Relaxed structures: LaScO3/KTa0.75Sb0.25O3 on LaScO3(001)

Each layer is strained to the substrate's lattice, and an alloy is one ordered cell. In a superlattice, the layers' middles were held while the interfaces relaxed.

Bulk KTa0.75Sb0.25O3, strained in its (001) plane, started from a⁻a⁻c⁻ tilts (KTa0.75Sb0.25O3), relaxed in r2SCAN:
{"group": "P4/mmm", "cell": {"a": 5.733, "c": 7.914}, "sites": [["K", "4i", 0, 0.5, 0.2498], ["O", "2g", 0, 0, 0.2499], ["O", "2h", 0.5, 0.5, 0.2499], ["O", "4j", 0.2501, 0.2501, 0], ["O", "4k", 0.2494, 0.2494, 0.5], ["Sb", "1d", 0.5, 0.5, 0.5], ["Ta", "1a", 0, 0, 0], ["Ta", "1b", 0, 0, 0.5], ["Ta", "1c", 0.5, 0.5, 0]]}

A superlattice of the two layers (11 K, 13 La, 72 O, 3 Sb, 13 Sc and 8 Ta atoms), relaxed in r2SCAN:
120
Lattice="5.733 0 0 0 5.733 0 0 0 48.0814" pbc="T T T"
Ta 5.682 0.024 0.004
O 4.316 1.368 -0.002
Sc 2.872 2.904 0.01
O 0.125 0 1.942
K 2.878 0.004 1.997
O 2.761 2.873 2.032
K 5.711 2.87 1.999
O 4.314 1.421 3.939
O 4.313 4.316 3.94
Ta 0.018 0.001 3.979
O 1.419 1.42 4.01
Sb 2.862 2.868 3.953
O 1.418 4.315 4.012
K 2.875 0.001 5.938
O 5.717 0.001 5.947
O 2.884 2.867 5.937
K 5.729 2.867 5.938
Ta 0 0 7.914
O 1.434 1.434 7.914
O 4.299 1.434 7.914
Ta 2.867 2.866 7.914
O 1.434 4.299 7.914
O 4.299 4.299 7.914
O 0 0 9.892
K 2.866 0 9.891
K 0 2.866 9.891
O 2.867 2.866 9.892
Ta 0 0 11.872
O 1.43 1.43 11.872
O 4.303 1.43 11.872
Sb 2.867 2.866 11.872
O 1.43 4.303 11.872
O 4.303 4.303 11.872
O 0 0 13.851
K 2.867 0 13.852
K 0 2.866 13.852
O 2.867 2.866 13.851
Ta 0 0.106 15.831
O 1.421 1.415 15.812
Ta 2.855 2.97 15.817
O 1.441 4.274 15.805
O 4.28 4.272 15.846
O 4.305 1.412 15.85
K 2.848 0.033 17.784
K 0.001 2.902 17.796
O 2.78 2.861 17.814
O 0.063 5.707 17.793
O 4.299 1.419 19.67
O 4.291 4.326 19.686
Ta 5.686 0.017 19.8
Sb 2.878 2.897 19.773
O 1.471 1.394 19.923
O 1.486 4.362 19.933
O 3.087 2.777 21.683
O 5.437 5.717 21.7
K 0.026 2.927 21.842
La 2.846 0.193 21.957
O 1.371 1.528 23.543
O 1.813 4.607 23.502
Sc 2.86 2.862 23.827
Sc 0.075 5.686 23.837
O 4.115 1.172 24.074
O 4.543 4.073 24.252
O 0.545 0.139 25.845
La 5.7 2.635 25.806
O 2.327 3.038 25.828
La 2.933 5.521 25.787
O 4.063 1.18 27.398
O 4.573 4.027 27.43
Sc 2.884 2.871 27.845
Sc 0.004 5.728 27.847
O 1.194 1.688 28.262
O 1.695 4.555 28.271
La 2.812 0.23 29.863
O 3.437 2.686 29.868
La 0.061 3.095 29.855
O 5.169 5.559 29.869
O 1.182 1.691 31.463
O 1.684 4.558 31.463
Sc 0 0 31.886
Sc 2.867 2.866 31.886
O 4.049 1.175 32.31
O 4.551 4.042 32.31
O 0.564 0.175 33.911
La 5.678 2.637 33.911
O 2.303 3.042 33.911
La 2.922 5.503 33.911
O 4.049 1.175 35.511
O 4.551 4.042 35.511
Sc 0 0 35.935
Sc 2.867 2.866 35.935
O 1.182 1.691 36.359
O 1.684 4.558 36.359
La 2.811 0.23 37.959
O 3.43 2.691 37.959
La 0.055 3.096 37.959
O 5.169 5.558 37.959
O 1.182 1.691 39.561
O 1.682 4.558 39.559
Sc 5.729 0 39.975
Sc 2.868 2.867 39.978
O 4.05 1.179 40.414
O 4.548 4.046 40.417
O 0.553 0.174 41.998
La 5.679 2.63 42.013
O 2.308 3.043 41.997
La 2.915 5.497 42.008
O 4.009 1.131 43.657
O 4.594 3.996 43.679
Sc 2.835 2.856 44.021
Sc 0.026 5.718 44.006
O 1.115 1.745 44.396
O 1.751 4.622 44.392
O 3.306 2.726 46.021
O 5.306 5.655 46.035
La 2.857 0.164 46.053
La 5.692 2.991 46.065
O 1.429 4.412 47.649
O 1.336 1.439 47.655
O 4.389 4.303 48.065
